Relaxed structures: Rb2TeO2F4

A uniaxial stress strained Rb2TeO2F4 along [100]. Positive strain is tensile. Indices refer to the conventional cell of the ordered crystal (I4/m). The atoms and the rest of the lattice relaxed, so that the only stress is the imposed one.

Rb2TeO2F4 (I4/m), relaxed in PBEsol (VASP) (doubtful: two programs disagree under PBEsol):
{"group": "I4/m", "cell": {"a": 5.928, "c": 9.826}, "sites": [["F", "8h", 0.1712, 0.2826, 0], ["O", "4e", 0, 0, 0.1856], ["Rb", "4d", 0, 0.5, 0.25], ["Te", "2a", 0, 0, 0]]}

Rb2TeO2F4 (I4/m), relaxed in SCAN (VASP):
{"group": "I4/m", "cell": {"a": 5.881, "c": 9.73}, "sites": [["F", "8h", 0.182, 0.2761, 0], ["O", "4e", 0, 0, 0.1862], ["Rb", "4d", 0, 0.5, 0.25], ["Te", "2a", 0, 0, 0]]}

Rb2TeO2F4 (I4/m), -0.75% uniaxial strain along [100], relaxed in HSE06 (VASP):
{"group": "C2/m", "cell": {"a": 8.471, "b": 10.021, "c": 5.959, "beta": 134.68}, "sites": [["F", "4i", 0.1604, 0, 0.8791], ["F", "4i", 0.2214, 0.5, 0.5599], ["O", "4g", 0, 0.1797, 0], ["Rb", "4h", 0, 0.2513, 0.5], ["Te", "2a", 0, 0, 0]]}

Rb2TeO2F4 (I4/m), -0.75% uniaxial strain along [100], relaxed in PBEsol (VASP):
{"group": "C2/m", "cell": {"a": 8.361, "b": 9.85, "c": 5.884, "beta": 134.69}, "sites": [["F", "4i", 0.171, 0, 0.4553], ["F", "4i", 0.218, 0.5, 0.8905], ["O", "4g", 0, 0.1852, 0], ["Rb", "4h", 0, 0.2513, 0.5], ["Te", "2a", 0, 0, 0]]}

Rb2TeO2F4 (I4/m), -0.75% uniaxial strain along [100], relaxed in r2SCAN (VASP):
{"group": "C2/m", "cell": {"a": 8.33, "b": 9.781, "c": 5.865, "beta": 134.68}, "sites": [["F", "4i", 0.1813, 0, 0.4573], ["F", "4i", 0.2261, 0.5, 0.9091], ["O", "4g", 0, 0.1849, 0], ["Rb", "4h", 0, 0.2514, 0.5], ["Te", "2a", 0, 0, 0]]}

Rb2TeO2F4 (I4/m), -1.5% uniaxial strain along [100], relaxed in HSE06 (VASP):
{"group": "C2/m", "cell": {"a": 8.452, "b": 10.039, "c": 5.914, "beta": 134.4}, "sites": [["F", "4i", 0.1604, 0, 0.8774], ["F", "4i", 0.2221, 0.5, 0.5593], ["O", "4g", 0, 0.1794, 0], ["Rb", "4h", 0, 0.2526, 0.5], ["Te", "2a", 0, 0, 0]]}

Rb2TeO2F4 (I4/m), -1.5% uniaxial strain along [100], relaxed in PBEsol (VASP):
{"group": "C2/m", "cell": {"a": 8.339, "b": 9.868, "c": 5.839, "beta": 134.39}, "sites": [["F", "4i", 0.1708, 0, 0.4569], ["F", "4i", 0.2187, 0.5, 0.8923], ["O", "4g", 0, 0.1849, 0], ["Rb", "4h", 0, 0.2527, 0.5], ["Te", "2a", 0, 0, 0]]}

Rb2TeO2F4 (I4/m), -1.5% uniaxial strain along [100], relaxed in r2SCAN (VASP):
{"group": "C2/m", "cell": {"a": 8.3, "b": 9.809, "c": 5.821, "beta": 134.33}, "sites": [["F", "4i", 0.1803, 0, 0.4582], ["F", "4i", 0.2261, 0.5, 0.9101], ["O", "4g", 0, 0.1844, 0], ["Rb", "4h", 0, 0.2529, 0.5], ["Te", "2a", 0, 0, 0]]}

Rb2TeO2F4 (I4/m), -2.25% uniaxial strain along [100], relaxed in HSE06 (VASP) (doubtful: two programs disagree under PBEsol):
{"group": "C2/m", "cell": {"a": 8.432, "b": 10.058, "c": 5.869, "beta": 134.07}, "sites": [["F", "4i", 0.1603, 0, 0.8756], ["F", "4i", 0.223, 0.5, 0.5592], ["O", "4g", 0, 0.1791, 0], ["Rb", "4h", 0, 0.2539, 0.5], ["Te", "2a", 0, 0, 0]]}

Rb2TeO2F4 (I4/m), -2.25% uniaxial strain along [100], relaxed in PBEsol (VASP) (doubtful: two programs disagree under PBEsol):
{"group": "C2/m", "cell": {"a": 8.314, "b": 9.893, "c": 5.795, "beta": 134.06}, "sites": [["F", "4i", 0.1705, 0, 0.4583], ["F", "4i", 0.2192, 0.5, 0.894], ["O", "4g", 0, 0.1845, 0], ["Rb", "4h", 0, 0.2541, 0.5], ["Te", "2a", 0, 0, 0]]}

Rb2TeO2F4 (I4/m), -2.25% uniaxial strain along [100], relaxed in r2SCAN (VASP) (doubtful: two programs disagree under PBEsol):
{"group": "C2/m", "cell": {"a": 8.271, "b": 9.834, "c": 5.777, "beta": 133.96}, "sites": [["F", "4i", 0.1795, 0, 0.4592], ["F", "4i", 0.2263, 0.5, 0.9114], ["O", "4g", 0, 0.1839, 0], ["Rb", "4h", 0, 0.2545, 0.5], ["Te", "2a", 0, 0, 0]]}

Rb2TeO2F4 (I4/m), -2.25% uniaxial strain along [100], relaxed in LDA (GPAW):
{"group": "C2/m", "cell": {"a": 7.919, "b": 9.308, "c": 5.555, "beta": 133.93}, "sites": [["F", "4i", 0.2089, 0, 0.4779], ["F", "4i", 0.2345, 0.5, 0.9501], ["O", "4g", 0, 0.1925, 0], ["Rb", "4h", 0, 0.2551, 0.5], ["Te", "2a", 0, 0, 0]]}

Rb2TeO2F4 (I4/m), -2.25% uniaxial strain along [100], relaxed in SCAN (VASP):
{"group": "C2/m", "cell": {"a": 8.229, "b": 9.819, "c": 5.749, "beta": 133.96}, "sites": [["F", "4i", 0.1785, 0, 0.4609], ["F", "4i", 0.2236, 0.5, 0.9076], ["O", "4g", 0, 0.1845, 0], ["Rb", "4h", 0, 0.2545, 0.5], ["Te", "2a", 0, 0, 0]]}

Rb2TeO2F4 (I4/m), -2.25% uniaxial strain along [100], other dimensions held, relaxed in HSE06 (VASP):
{"group": "C2/m", "cell": {"a": 8.396, "b": 10.006, "c": 5.869, "beta": 134.35}, "sites": [["F", "4i", 0.1658, 0, 0.8839], ["F", "4i", 0.2235, 0.5, 0.5551], ["O", "4g", 0, 0.18, 0], ["Rb", "4h", 0, 0.253, 0.5], ["Te", "2a", 0, 0, 0]]}

Rb2TeO2F4 (I4/m), -2.25% uniaxial strain along [100], other dimensions held, relaxed in PBEsol (VASP):
{"group": "C2/m", "cell": {"a": 8.29, "b": 9.829, "c": 5.795, "beta": 134.35}, "sites": [["F", "4i", 0.1761, 0, 0.8907], ["F", "4i", 0.22, 0.5, 0.5409], ["O", "4g", 0, 0.1856, 0], ["Rb", "4h", 0, 0.2531, 0.5], ["Te", "2a", 0, 0, 0]]}

Rb2TeO2F4 (I4/m), -2.25% uniaxial strain along [100], other dimensions held, relaxed in r2SCAN (VASP):
{"group": "C2/m", "cell": {"a": 8.264, "b": 9.749, "c": 5.777, "beta": 134.35}, "sites": [["F", "4i", 0.1882, 0, 0.9126], ["F", "4i", 0.2297, 0.5, 0.5382], ["O", "4g", 0, 0.1855, 0], ["Rb", "4h", 0, 0.2534, 0.5], ["Te", "2a", 0, 0, 0]]}
